Relaxed structures from a DFT study of these cases:
- Sn on In's site with added H near the interface of amorphous HfO2 on amorphous In3GaZn2O8
- Sn on In's site near the interface of amorphous HfO2 on amorphous In3GaZn2O8

They can include metastable forms and reference structures, such as a clean host or a free molecule. Learned potentials proposed many of the starting structures, and made any amorphous part.

A periodic cell (Ga10HHf40In29O160SnZn20), relaxed in r2SCAN:
261
Lattice="11 0 0 0 11 0 0 0 26.6804" pbc="T T T"
In 1.725 9.251 0.234
O 4.35 5.752 0.331
O 5.066 0.029 0.493
O 3.47 8.265 0.718
Ga 0.833 4.094 0.75
O 10.507 5.409 0.923
In 9.623 1.837 0.966
Zn 5.093 1.887 1.085
O 0.403 7.805 1.135
O 7.007 5.294 1.434
Zn 6.89 7.37 1.409
O 7.383 9.684 1.483
O 8.836 7.351 1.566
In 9.574 9.41 1.782
O 0.662 10.267 1.83
In 1.912 0.982 1.879
O 0.589 2.615 1.92
In 4.883 9.513 1.928
O 1.943 5.075 1.974
In 3.654 6.521 2.115
Zn 7.204 0.423 2.33
O 3.579 2.184 2.409
In 8.885 5.272 2.353
Ga 0.728 6.466 2.413
O 9.206 0.419 2.506
O 6.435 2.279 2.525
Zn 5.929 4.12 2.477
O 9.146 3.206 2.774
O 5.388 7.618 2.761
O 3.121 10.438 2.831
Zn 3.022 3.817 3.289
O 2.106 7.373 3.297
O 4.602 5.032 3.471
In 1.484 9.299 3.57
O 5.749 10.705 3.561
O 10.496 5.946 3.67
Zn 4.193 0.851 3.822
O 10.226 9.085 3.853
Zn 7.763 2.441 3.993
In 10.992 3.359 4.007
O 7.879 5.628 4.249
O 0.609 1.28 4.306
In 9.904 0.087 4.56
In 5.771 6.584 4.668
In 9.239 7.382 4.688
O 1.843 4.005 4.764
O 7.284 8.104 4.905
O 7.973 0.685 4.984
In 6.603 9.943 5.34
O 3.459 1.333 5.487
O 9.768 3.672 5.644
O 3.806 6.923 5.631
O 1.838 9.566 5.578
O 7.034 3.103 5.692
Ga 8.076 4.66 5.874
In 1.502 0.981 6.211
In 2.584 5.275 6.234
Ga 3.239 8.526 6.307
O 6.315 5.531 6.382
O 4.701 9.686 6.352
O 9.963 7.886 6.568
O 10.612 10.913 6.562
Ga 4.237 0.413 6.891
Zn 5.476 3.614 6.851
In 7.57 1.433 6.997
Zn 0.447 9.063 7.04
O 7.35 10.36 7.254
O 5.512 1.588 7.426
O 3.832 4.286 7.519
O 8.808 5.298 7.493
O 1.002 5.426 7.532
In 10.564 3.904 7.668
O 2.233 8.171 7.826
O 2.72 0.237 7.901
O 0.829 2.159 7.905
Ga 9.175 7.035 7.954
O 9.061 2.313 8.074
Zn 6.448 6.006 8.22
In 10.265 0.575 8.558
O 6.351 4.038 8.784
O 7.567 7.537 8.771
Zn 1.433 6.677 8.966
O 0.374 9.764 8.98
In 6.909 9.592 9.116
Zn 5.41 1.319 9.439
Zn 2.102 1.887 9.355
O 10.438 7.061 9.35
H 4.05 8.347 9.422
In 2.527 9.736 9.427
In 4.354 4.398 9.576
O 7.268 1.318 9.742
O 4.959 10.436 9.706
In 8.031 3.366 9.786
O 10.05 4.222 9.814
O 8.891 10.059 9.754
O 3.944 2.408 9.889
O 5.37 6.295 9.919
Ga 10.276 8.849 10.244
O 2.768 5.674 10.262
O 10.384 1.182 10.528
O 2.319 0.361 10.74
O 1.73 7.97 10.671
Ga 9.806 5.883 10.796
Sn 3.813 7.361 10.869
O 1.643 2.94 11.159
O 8.024 5.228 11.197
In 7.015 7.013 11.155
O 6.531 9.002 11.19
In 8.462 0.596 11.275
O 9.123 7.648 11.349
In 10.617 3.004 11.642
Ga 5.116 10.128 11.656
Zn 0.728 0.323 11.793
O 8.516 2.692 11.839
In 3.542 1.87 11.936
O 3.608 9.056 12.028
O 10.85 9.569 11.974
O 4.038 4.005 12.115
In 2.047 4.772 12.094
O 10.904 5.257 12.166
O 5.448 0.888 12.272
O 5.16 6.767 12.504
In 1.427 8.341 12.785
Zn 8.095 4.221 12.959
O 8.1 10.643 13.047
In 9.141 8.767 13.142
O 10.851 1.427 13.152
Ga 4.935 5.078 13.26
O 2.277 6.46 13.413
O 2.645 0.956 13.59
O 6.409 4.165 13.789
O 5.314 9.874 13.787
O 1.215 3.868 13.929
O 7.664 7.532 13.908
O 10.713 7.561 13.904
Zn 5.824 8.015 13.977
Hf 6.398 0.459 14.257
Zn 3.427 10.312 14.337
O 9.287 4.624 14.406
Hf 0.094 5.637 14.384
Zn 9.811 0.704 14.702
Hf 1.215 1.995 14.694
O 2.245 8.751 14.736
O 4.313 5.29 15.005
O 5.21 1.958 15.1
O 8.114 0.428 15.405
Hf 3.121 6.962 15.4
O 0.504 10.93 15.393
Zn 8.295 6.698 15.513
O 10.455 2.41 15.669
O 4.895 7.967 15.684
Hf 5.836 3.912 15.77
O 1.527 5.828 15.943
O 2.478 2.392 16.232
O 10.036 5.989 16.249
O 5.899 10.822 16.23
O 7.517 2.818 16.344
O 3.148 10.73 16.292
Hf 9.3 3.882 16.409
O 6.953 5.478 16.371
Hf 1.398 9.737 16.674
Hf 4.351 1.233 16.857
O 7.666 7.985 16.981
Hf 5.822 8.954 17.193
Hf 7.795 0.934 17.326
O 2.523 7.824 17.325
O 4.688 3.431 17.351
O 10.824 8.314 17.379
O 0.126 4.114 17.612
Hf 0.639 6.437 17.696
O 9.488 10.705 17.658
Hf 2.012 3.335 17.913
O 8.63 4.66 18.195
O 5.957 1.303 18.338
O 9.236 2.088 18.267
Hf 7.086 6.034 18.337
Hf 9.049 8.827 18.314
O 5.333 7.415 18.432
O 4.5 9.917 18.53
O 7.235 10.034 18.53
O 1.308 10.686 18.477
O 3.368 1.911 18.68
O 2.187 5.18 18.753
O 0.898 2.147 19.129
Hf 10.491 0.575 19.232
Hf 5.245 3.026 19.447
Hf 10.035 3.687 19.437
O 5.99 4.844 19.35
Hf 3.607 8.161 19.363
O 10.675 5.884 19.515
O 8.352 7.211 19.469
O 1.481 7.725 19.748
O 10.019 9.497 19.988
Hf 5.91 10.719 20.038
Hf 2.508 0.686 20.084
O 6.83 2.47 20.517
O 4.523 1.058 20.729
O 9.824 1.95 20.714
O 8.703 4.529 20.727
Hf 1.525 5.787 20.655
O 3.627 6.604 20.665
O 2.725 9.714 20.731
O 5.099 9.06 20.923
O 0.644 0.195 21.007
O 0.476 4.006 21.046
O 4.282 3.715 21.14
Hf 9.291 6.371 21.137
Hf 0.704 9.087 21.191
O 7.344 10.691 21.388
O 2.3 1.943 21.71
O 0.096 6.992 21.893
Hf 7.492 3.508 22.005
Hf 0.317 2.157 22.078
O 8.024 7.634 22.087
Hf 4.399 5.513 22.218
O 6.411 5.226 22.389
O 2.26 5.648 22.547
Hf 4.15 2.171 22.643
Hf 3.906 9.148 22.585
Hf 8.204 9.547 22.664
O 1.961 8.575 22.824
O 10.219 9.417 22.794
O 4.19 0.048 23.108
O 8.859 5.385 23.082
O 6.188 2.381 23.257
O 8.901 2.629 23.282
O 4.797 7.382 23.283
O 4.038 4.075 23.629
O 0.604 0.686 23.717
O 0.434 3.269 23.814
Hf 7.262 6.607 23.805
Hf 1.346 6.88 23.828
O 8.616 10.937 24.249
O 7.271 8.666 24.269
O 3.212 1.86 24.548
Hf 9.722 4.226 24.548
Hf 7.528 1.723 24.677
Hf 10.503 10.27 24.686
O 6.136 0.203 24.906
O 10.934 5.92 24.917
O 3.74 9.216 24.861
O 5.764 5.809 25.004
O 2.798 6.317 25.061
Hf 4.128 0.141 25.242
O 0.571 8.516 25.236
Hf 1.165 1.921 25.253
O 8.044 3.528 25.492
O 8.408 6.28 25.493
Hf 3.861 4.322 25.601
Hf 4.484 7.392 25.586
Hf 7.272 9.917 26.078
O 10.834 0.601 26.187
O 10.598 3.146 26.208
O 9.28 9.173 26.224
O 5.298 3.153 26.347
O 2.175 3.509 26.297
Zn 6.754 4.693 26.308
Hf 10.026 7.128 26.364
O 2.378 0.319 26.473
O 7.933 0.977 26.634
O 6.034 8.307 26.566

A periodic cell (Ga10HHf40In29O160SnZn20, charge +2), relaxed in r2SCAN:
261
Lattice="11 0 0 0 11 0 0 0 26.6804" pbc="T T T"
In 1.725 9.241 0.247
O 4.354 5.741 0.334
O 5.062 0.024 0.521
Ga 0.837 4.078 0.74
O 3.47 8.255 0.738
In 9.636 1.825 0.946
O 10.513 5.392 0.917
Zn 5.026 1.894 1.065
O 0.413 7.783 1.137
O 6.995 5.301 1.417
Zn 6.904 7.378 1.398
O 7.411 9.631 1.464
O 8.853 7.336 1.585
In 9.589 9.399 1.781
In 1.886 0.95 1.924
O 0.579 2.604 1.916
In 4.864 9.499 1.941
O 0.673 10.227 1.88
O 1.945 5.057 1.967
Zn 7.177 0.435 2.132
In 3.648 6.509 2.11
In 8.874 5.255 2.315
O 3.551 2.16 2.408
Zn 5.908 4.119 2.429
Ga 0.72 6.44 2.405
O 9.194 0.419 2.494
O 6.397 2.274 2.482
O 9.125 3.192 2.763
O 5.393 7.605 2.765
O 3.117 10.409 2.904
Zn 2.994 3.798 3.259
O 2.096 7.317 3.332
O 4.588 5.001 3.479
O 5.79 10.715 3.512
In 1.505 9.248 3.637
O 10.495 5.898 3.667
Zn 4.23 0.843 3.8
Zn 7.743 2.315 3.899
O 10.231 9.082 3.872
In 10.956 3.371 3.961
O 7.878 5.631 4.216
O 0.644 1.288 4.287
In 9.928 0.105 4.516
In 5.767 6.569 4.634
O 1.8 3.975 4.739
In 9.236 7.367 4.654
O 8.002 0.653 5.006
O 7.279 8.056 5.019
In 6.63 9.943 5.289
O 3.496 1.423 5.452
O 7.019 3.037 5.583
O 3.819 6.933 5.635
O 9.779 3.66 5.656
O 1.834 9.425 5.684
Ga 8.087 4.586 5.763
In 2.481 5.364 6.096
In 1.516 1.152 6.208
O 6.237 5.363 6.285
O 4.71 9.763 6.27
Zn 5.295 3.518 6.384
Ga 3.325 8.528 6.395
O 10.621 0.025 6.543
O 10.054 7.865 6.513
Ga 4.239 0.461 6.846
In 7.554 1.437 6.987
Zn 0.371 9.201 6.982
O 3.71 4.114 7.211
O 7.271 10.387 7.26
O 5.488 1.681 7.424
O 8.736 5.337 7.414
O 1.021 5.474 7.555
In 10.52 3.948 7.687
O 2.723 0.305 7.875
O 0.79 2.221 7.928
Ga 9.291 7.043 7.912
Zn 6.724 5.999 7.975
O 8.973 2.393 8.108
O 2.738 8.133 8.093
In 10.237 0.623 8.539
O 7.652 7.526 8.667
Zn 1.541 6.753 8.95
O 0.438 9.753 8.912
In 6.911 9.467 9.063
In 4.11 4.23 9.212
O 6.164 4.591 9.219
O 10.495 7.09 9.349
Zn 5.335 1.166 9.391
Zn 2.045 1.82 9.372
In 2.631 9.757 9.455
O 8.901 10.108 9.647
O 7.157 1.446 9.749
O 4.921 10.263 9.666
In 7.876 3.475 9.837
O 9.926 4.295 9.794
H 5.519 6.15 9.842
O 3.925 2.333 9.881
O 5.329 7.102 10.016
O 2.918 5.607 10.207
Ga 10.281 8.909 10.18
O 10.332 1.174 10.519
O 1.849 7.945 10.658
O 2.323 0.355 10.756
Ga 9.784 5.945 10.799
O 1.573 2.93 11.079
In 8.363 0.605 11.218
O 6.777 9.224 11.244
O 8.002 5.348 11.291
Sn 3.698 7.199 11.293
O 9.185 7.734 11.341
In 7.091 7.184 11.476
In 10.539 3.017 11.579
Ga 5.216 10.127 11.669
Zn 0.725 0.384 11.801
O 8.45 2.726 11.81
O 3.707 9.092 11.928
O 10.908 9.598 11.917
In 3.572 1.851 11.955
In 2.01 4.694 12.062
O 10.898 5.273 12.144
O 5.487 0.894 12.259
O 3.96 3.934 12.256
O 5.288 6.696 12.634
In 1.387 8.358 12.781
Zn 8.007 4.213 12.972
O 2.607 6.55 13.012
O 10.851 1.501 13.124
O 8.239 10.757 13.094
In 9.218 8.868 13.15
Ga 4.876 5.011 13.369
O 2.621 0.951 13.579
O 7.713 7.577 13.839
O 5.345 9.887 13.784
O 1.202 3.921 13.94
O 6.36 4.099 13.867
O 10.735 7.543 13.855
Zn 5.877 8.05 14.096
Hf 6.395 0.5 14.313
Zn 3.436 10.335 14.339
O 9.212 4.593 14.411
Hf 10.979 5.593 14.368
Zn 9.773 0.724 14.637
Hf 1.189 2.014 14.694
O 2.292 8.717 14.66
O 5.179 1.947 15.145
O 4.276 5.314 15.098
O 0.478 10.912 15.349
O 8.1 0.463 15.442
Zn 8.253 6.714 15.518
Hf 3.162 7.037 15.491
O 10.433 2.412 15.644
O 4.936 8 15.74
O 1.475 5.95 15.793
Hf 5.805 3.91 15.855
O 2.448 2.349 16.24
O 9.991 5.975 16.226
O 5.886 10.812 16.239
O 3.129 10.69 16.28
O 7.479 2.828 16.402
Hf 9.275 3.864 16.435
O 6.928 5.5 16.383
Hf 1.355 9.764 16.694
Hf 4.326 1.185 16.897
O 7.693 8.008 16.972
O 2.541 7.829 17.315
Hf 5.858 8.984 17.262
Hf 7.802 0.944 17.368
O 4.596 3.425 17.386
O 10.836 8.299 17.372
O 0.16 4.132 17.566
Hf 0.633 6.399 17.651
O 9.502 10.712 17.673
Hf 2.055 3.326 17.92
O 9.259 2.116 18.247
O 8.652 4.682 18.196
O 5.953 1.302 18.35
Hf 9.078 8.829 18.33
Hf 7.096 6.042 18.357
O 5.359 7.432 18.466
O 4.507 9.951 18.545
O 1.301 10.704 18.471
O 7.254 10.047 18.559
O 3.363 1.869 18.696
O 2.187 5.209 18.701
O 0.902 2.172 19.132
Hf 10.499 0.593 19.246
O 6.004 4.818 19.323
Hf 10.07 3.707 19.436
Hf 3.634 8.183 19.416
Hf 5.241 3.014 19.472
O 10.692 5.898 19.494
O 8.365 7.222 19.476
O 1.519 7.749 19.765
O 10.036 9.503 19.995
Hf 2.51 0.691 20.127
Hf 5.92 10.743 20.076
O 6.835 2.447 20.523
Hf 1.545 5.805 20.64
O 9.828 1.974 20.709
O 8.713 4.527 20.714
O 3.651 6.587 20.655
O 4.525 1.066 20.757
O 2.731 9.731 20.758
O 5.096 9.068 20.931
O 0.641 0.206 21.015
O 0.49 4.024 21.041
O 4.283 3.713 21.145
Hf 9.305 6.366 21.141
Hf 0.712 9.09 21.207
O 7.353 10.694 21.416
O 2.301 1.95 21.737
O 0.111 6.993 21.882
Hf 7.517 3.493 22.003
Hf 0.315 2.171 22.092
O 8.034 7.619 22.089
Hf 4.409 5.509 22.229
O 6.422 5.206 22.386
O 2.272 5.653 22.534
Hf 3.909 9.149 22.616
Hf 4.158 2.17 22.668
Hf 8.216 9.531 22.673
O 1.968 8.574 22.837
O 10.228 9.407 22.801
O 4.198 0.048 23.128
O 8.87 5.365 23.077
O 6.203 2.374 23.265
O 8.917 2.612 23.288
O 4.803 7.379 23.286
O 4.04 4.066 23.631
O 0.603 0.684 23.723
O 0.449 3.271 23.823
Hf 7.273 6.583 23.803
Hf 1.355 6.869 23.828
O 7.284 8.641 24.27
O 8.619 10.916 24.271
O 3.221 1.851 24.571
Hf 9.729 4.215 24.554
Hf 7.529 1.707 24.683
Hf 10.517 10.255 24.692
O 6.141 0.186 24.925
O 10.942 5.91 24.914
O 3.744 9.206 24.872
O 5.766 5.798 24.997
O 2.804 6.299 25.06
O 0.585 8.502 25.242
Hf 4.134 0.129 25.264
Hf 1.177 1.904 25.261
O 8.058 3.5 25.508
O 8.42 6.253 25.494
Hf 3.857 4.315 25.6
Hf 4.488 7.376 25.586
Hf 7.289 9.875 26.057
O 10.846 0.577 26.203
O 10.607 3.128 26.202
O 9.298 9.148 26.221
O 5.301 3.15 26.34
O 2.181 3.495 26.302
Zn 6.761 4.679 26.294
Hf 10.04 7.114 26.357
O 2.383 0.303 26.502
O 6.032 8.295 26.557
O 7.921 0.952 26.667

A periodic cell (Ga10HHf40In29O160SnZn20, charge +2), relaxed in r2SCAN:
261
Lattice="11 0 0 0 11 0 0 0 26.6804" pbc="T T T"
O 4.349 5.746 0.335
In 1.722 9.249 0.258
O 5.053 0.03 0.529
Ga 0.843 4.08 0.746
O 3.472 8.265 0.738
In 9.643 1.831 0.949
O 10.517 5.396 0.923
Zn 5.028 1.899 1.071
O 0.407 7.79 1.138
O 7.001 5.313 1.423
Zn 6.907 7.398 1.414
O 7.418 9.64 1.468
O 8.857 7.343 1.601
In 9.606 9.396 1.789
O 0.58 2.611 1.922
O 0.691 10.221 1.907
In 1.886 0.954 1.953
O 1.943 5.051 1.988
In 4.857 9.512 1.953
Zn 7.196 0.449 2.143
In 3.654 6.515 2.111
In 8.877 5.262 2.328
O 3.554 2.168 2.421
Zn 5.902 4.132 2.423
Ga 0.725 6.449 2.407
O 9.215 0.414 2.481
O 6.407 2.291 2.482
O 9.135 3.203 2.785
O 5.389 7.618 2.768
O 3.121 10.417 2.947
Zn 3.006 3.807 3.284
O 2.106 7.324 3.322
O 4.592 5.018 3.477
O 5.793 10.738 3.507
O 10.505 5.907 3.676
In 1.527 9.243 3.684
Zn 4.241 0.868 3.816
Zn 7.722 2.38 3.922
O 10.255 9.093 3.9
In 10.971 3.409 3.978
O 7.888 5.636 4.236
O 0.66 1.312 4.289
In 9.943 0.133 4.503
In 5.774 6.574 4.643
In 9.234 7.38 4.659
O 1.835 3.943 4.795
O 8.013 0.689 4.966
O 7.276 8.078 4.964
In 6.639 9.959 5.266
O 3.505 1.405 5.476
O 7.042 3.077 5.64
O 9.803 3.715 5.678
O 3.845 6.921 5.667
Ga 8.093 4.628 5.812
O 1.838 9.301 5.755
In 1.535 1.216 6.215
In 2.559 5.316 6.16
O 6.272 5.432 6.328
O 4.742 9.755 6.3
O 10.657 0.051 6.536
Ga 3.368 8.503 6.459
Zn 5.388 3.572 6.646
O 9.926 7.92 6.558
Ga 4.251 0.452 6.874
In 7.607 1.44 6.955
Zn 0.311 9.201 6.964
O 7.399 10.371 7.194
O 5.54 1.638 7.422
O 3.774 4.206 7.409
O 8.732 5.338 7.482
O 1.02 5.542 7.516
In 10.558 3.986 7.691
O 2.724 0.306 7.881
O 0.828 2.261 7.938
Ga 9.211 7.056 7.957
O 9.034 2.366 8.097
Zn 6.64 5.949 8.1
O 2.988 8.077 8.242
In 10.303 0.611 8.547
O 7.56 7.52 8.798
O 0.5 9.711 8.895
O 6.264 4.278 9.018
Zn 1.52 6.744 8.965
H 4.505 7.41 8.976
In 6.974 9.65 9.047
O 10.475 7.067 9.331
Zn 5.383 1.28 9.411
Zn 2.097 1.886 9.368
In 4.223 4.38 9.435
In 2.67 9.79 9.489
O 4.966 10.349 9.611
O 7.244 1.274 9.718
O 4.998 6.947 9.707
O 8.989 10.073 9.655
In 7.976 3.371 9.788
O 10.009 4.261 9.809
O 3.95 2.398 9.888
Ga 10.358 8.865 10.195
O 2.75 5.594 10.27
O 10.388 1.176 10.519
O 2.323 0.396 10.746
O 1.699 7.929 10.712
Ga 9.799 5.91 10.798
In 7.04 7.127 11.032
In 8.464 0.576 11.249
O 1.61 2.911 11.158
O 7.98 5.305 11.187
O 6.737 9.152 11.174
Sn 3.601 7.197 11.267
O 9.165 7.685 11.312
In 10.574 3.005 11.612
Ga 5.223 10.136 11.607
O 3.675 9.129 11.708
Zn 0.755 0.368 11.829
O 8.475 2.708 11.789
In 3.574 1.867 11.947
O 10.844 9.612 11.949
In 2.013 4.686 12.139
O 5.48 0.896 12.236
O 4.019 3.993 12.151
O 10.882 5.253 12.174
O 5.321 6.704 12.401
In 1.294 8.341 12.815
Zn 8.025 4.233 12.92
O 10.819 1.463 13.142
O 2.628 6.58 13.057
In 9.112 8.788 13.108
O 8.153 10.697 13.071
Ga 4.949 5.059 13.277
O 2.608 0.951 13.564
O 5.282 9.855 13.698
O 6.385 4.112 13.819
O 7.692 7.548 13.928
O 10.677 7.51 13.867
O 1.187 3.897 13.965
Zn 5.873 8.026 13.98
Hf 6.37 0.454 14.276
Zn 3.416 10.34 14.337
O 9.202 4.547 14.409
Hf 10.947 5.571 14.388
O 2.274 8.728 14.636
Zn 9.767 0.684 14.674
Hf 1.172 1.977 14.712
O 4.3 5.327 14.999
O 5.178 1.935 15.104
O 8.075 0.433 15.423
Hf 3.155 7.027 15.433
O 0.482 10.9 15.356
Zn 8.244 6.704 15.553
O 10.423 2.383 15.665
O 4.933 7.988 15.664
Hf 5.8 3.901 15.804
O 1.471 5.941 15.786
O 2.449 2.352 16.231
O 9.976 5.949 16.238
O 5.845 10.777 16.191
O 3.112 10.695 16.275
O 7.465 2.806 16.379
Hf 9.254 3.838 16.44
O 6.915 5.469 16.389
Hf 1.355 9.74 16.706
Hf 4.323 1.19 16.87
O 7.667 7.976 17.003
Hf 5.833 8.952 17.221
O 2.527 7.836 17.277
Hf 7.793 0.928 17.352
O 4.614 3.42 17.354
O 10.817 8.284 17.372
O 0.148 4.119 17.568
Hf 0.631 6.393 17.649
O 9.494 10.7 17.667
Hf 2.038 3.319 17.915
O 9.242 2.103 18.241
O 8.633 4.661 18.202
O 5.943 1.287 18.323
Hf 9.059 8.817 18.332
Hf 7.08 6.027 18.359
O 5.326 7.405 18.43
O 4.5 9.924 18.524
O 7.233 10.036 18.524
O 1.293 10.687 18.473
O 3.361 1.87 18.681
O 2.183 5.2 18.694
O 0.895 2.155 19.123
Hf 10.488 0.581 19.244
O 5.986 4.816 19.34
Hf 10.06 3.697 19.437
Hf 3.628 8.168 19.406
Hf 5.239 3.003 19.459
O 10.685 5.888 19.49
O 8.351 7.207 19.481
O 1.514 7.739 19.747
O 10.025 9.494 19.993
Hf 2.505 0.686 20.115
Hf 5.907 10.718 20.052
O 6.831 2.438 20.508
Hf 1.54 5.796 20.638
O 3.642 6.572 20.648
O 4.521 1.049 20.739
O 9.824 1.964 20.706
O 8.713 4.519 20.723
O 2.725 9.725 20.749
O 5.084 9.046 20.913
O 0.635 0.198 21.011
O 0.492 4.011 21.034
O 4.285 3.696 21.142
Hf 9.3 6.361 21.143
Hf 0.709 9.083 21.2
O 7.343 10.668 21.39
O 2.299 1.939 21.729
O 0.11 6.989 21.873
Hf 7.505 3.482 21.996
Hf 0.314 2.16 22.09
O 8.032 7.619 22.09
Hf 4.406 5.498 22.223
O 6.42 5.2 22.387
O 2.267 5.647 22.532
Hf 3.907 9.143 22.609
Hf 4.157 2.158 22.663
Hf 8.213 9.531 22.67
O 1.966 8.57 22.831
O 10.226 9.405 22.798
O 4.205 0.04 23.124
O 8.871 5.372 23.081
O 6.2 2.363 23.26
O 8.91 2.612 23.282
O 4.801 7.373 23.278
O 4.039 4.058 23.628
O 0.605 0.68 23.725
O 0.447 3.263 23.819
Hf 7.27 6.584 23.803
Hf 1.357 6.867 23.829
O 7.28 8.644 24.268
O 8.617 10.918 24.268
Hf 9.731 4.211 24.547
O 3.219 1.841 24.567
Hf 7.527 1.708 24.687
Hf 10.517 10.252 24.691
O 6.139 0.188 24.935
O 10.94 5.91 24.913
O 3.743 9.203 24.867
O 5.763 5.798 24.999
O 2.806 6.301 25.058
O 0.588 8.501 25.243
Hf 4.132 0.124 25.268
Hf 1.18 1.901 25.266
O 8.058 3.505 25.504
O 8.414 6.262 25.5
Hf 3.863 4.319 25.599
Hf 4.489 7.381 25.59
Hf 7.294 9.876 26.063
O 10.848 0.571 26.204
O 10.611 3.13 26.203
O 9.299 9.146 26.221
O 5.305 3.156 26.347
O 2.183 3.501 26.298
Zn 6.771 4.691 26.298
Hf 10.04 7.113 26.357
O 2.384 0.308 26.512
O 6.036 8.297 26.558
O 7.925 0.959 26.668
